Relaxed crystal structures

Al2CTe (I-42d), relaxed in HSE06:
{"group": "I-42d", "cell": {"a": 5.445, "c": 9.994}, "sites": [["Al", "8d", 0.1348, 0.25, 0.125], ["C", "4a", 0, 0, 0], ["Te", "4b", 0, 0, 0.5]]}

InAl2N3 (Cmc21), relaxed in HSE06:
{"group": "Cmc2_1", "cell": {"a": 9.742, "b": 5.603, "c": 5.19}, "sites": [["In", "4a", 0, 0.178, 0], ["Al", "8b", 0.1715, 0.3366, 0.4952], ["N", "4a", 0, 0.2001, 0.5813], ["N", "8b", 0.1844, 0.351, 0.1301]]}

GaAl3N4 (Pm), relaxed in HSE06:
{"group": "Pm", "cell": {"a": 5.029, "b": 3.125, "c": 5.408, "beta": 90.03}, "sites": [["Ga", "1a", 0, 0, 0], ["Al", "1a", 0.4986, 0, 0.3347], ["Al", "1b", 0.4991, 0.5, 0.8313], ["Al", "1b", 0.999, 0.5, 0.4992], ["N", "1a", 0.3891, 0, 0.9999], ["N", "1a", 0.8766, 0, 0.3403], ["N", "1b", 0.3772, 0.5, 0.4991], ["N", "1b", 0.8747, 0.5, 0.8258]]}

NaAlSe2 (I4/mcm), relaxed in HSE06:
{"group": "I4/mcm", "cell": {"a": 7.64, "c": 6.339}, "sites": [["Na", "4a", 0, 0, 0.25], ["Al", "4b", 0, 0.5, 0.25], ["Se", "8h", 0.1681, 0.6681, 0]]}

AlAs (F-43m), relaxed in HSE06:
{"group": "F-43m", "cell": {"a": 5.684}, "sites": [["Al", "4a", 0, 0, 0], ["As", "4c", 0.25, 0.25, 0.25]]}

GaAlN2 (P3m1), relaxed in HSE06:
{"group": "P3m1", "cell": {"a": 3.144, "c": 5.084}, "sites": [["Ga", "1a", 0, 0, 0], ["Al", "1b", "1/3", "2/3", 0.4986], ["N", "1a", 0, 0, 0.3856], ["N", "1b", "1/3", "2/3", 0.8707]]}

GaAl2N3 (Cm), relaxed in HSE06:
{"group": "Cm", "cell": {"a": 11.459, "b": 3.132, "c": 7.407, "beta": 104.74}, "sites": [["Ga", "2a", 0, 0, 0], ["Ga", "2a", 0.3324, 0, 0.664], ["Al", "2a", 0.0557, 0, 0.6082], ["Al", "2a", 0.3867, 0, 0.2772], ["Al", "2a", 0.6653, 0, 0.3322], ["Al", "2a", 0.7209, 0, 0.9446], ["N", "2a", 0.1282, 0, 0.8689], ["N", "2a", 0.1786, 0, 0.4781], ["N", "2a", 0.4622, 0, 0.5365], ["N", "2a", 0.5145, 0, 0.157], ["N", "2a", 0.7915, 0, 0.2064], ["N", "2a", 0.8453, 0, 0.8198]]}

AlN (P63mc), relaxed in HSE06:
{"group": "P6_3mc", "cell": {"a": 3.106, "c": 4.966}, "sites": [["Al", "2b", "1/3", "2/3", 0], ["N", "2b", "1/3", "2/3", 0.3821]]}

LiAlTe2 (I-42d), relaxed in HSE06:
{"group": "I-42d", "cell": {"a": 6.376, "c": 11.809}, "sites": [["Li", "4a", 0, 0, 0], ["Al", "4b", 0, 0, 0.5], ["Te", "8d", 0.2693, 0.25, 0.125]]}

AlSiCN (P3m1), relaxed in HSE06:
{"group": "P3m1", "cell": {"a": 3.088, "c": 5.011}, "sites": [["Al", "1a", 0, 0, 0], ["Si", "1b", "1/3", "2/3", 0.4892], ["C", "1a", 0, 0, 0.6004], ["N", "1b", "1/3", "2/3", 0.1292]]}

AlSiCN (P3m1), no spin, relaxed in HSE06:
{"group": "P3m1", "cell": {"a": 3.125, "c": 9.883}, "sites": [["Al", "1a", 0, 0, 0], ["C", "1b", "1/3", "2/3", 0.0549], ["Si", "1b", "1/3", "2/3", 0.2344], ["C", "1a", 0, 0, 0.3086], ["Si", "1a", 0, 0, 0.4903], ["N", "1b", "1/3", "2/3", 0.5532], ["Al", "1b", "1/3", "2/3", 0.7627], ["N", "1a", 0, 0, 0.7948]]}
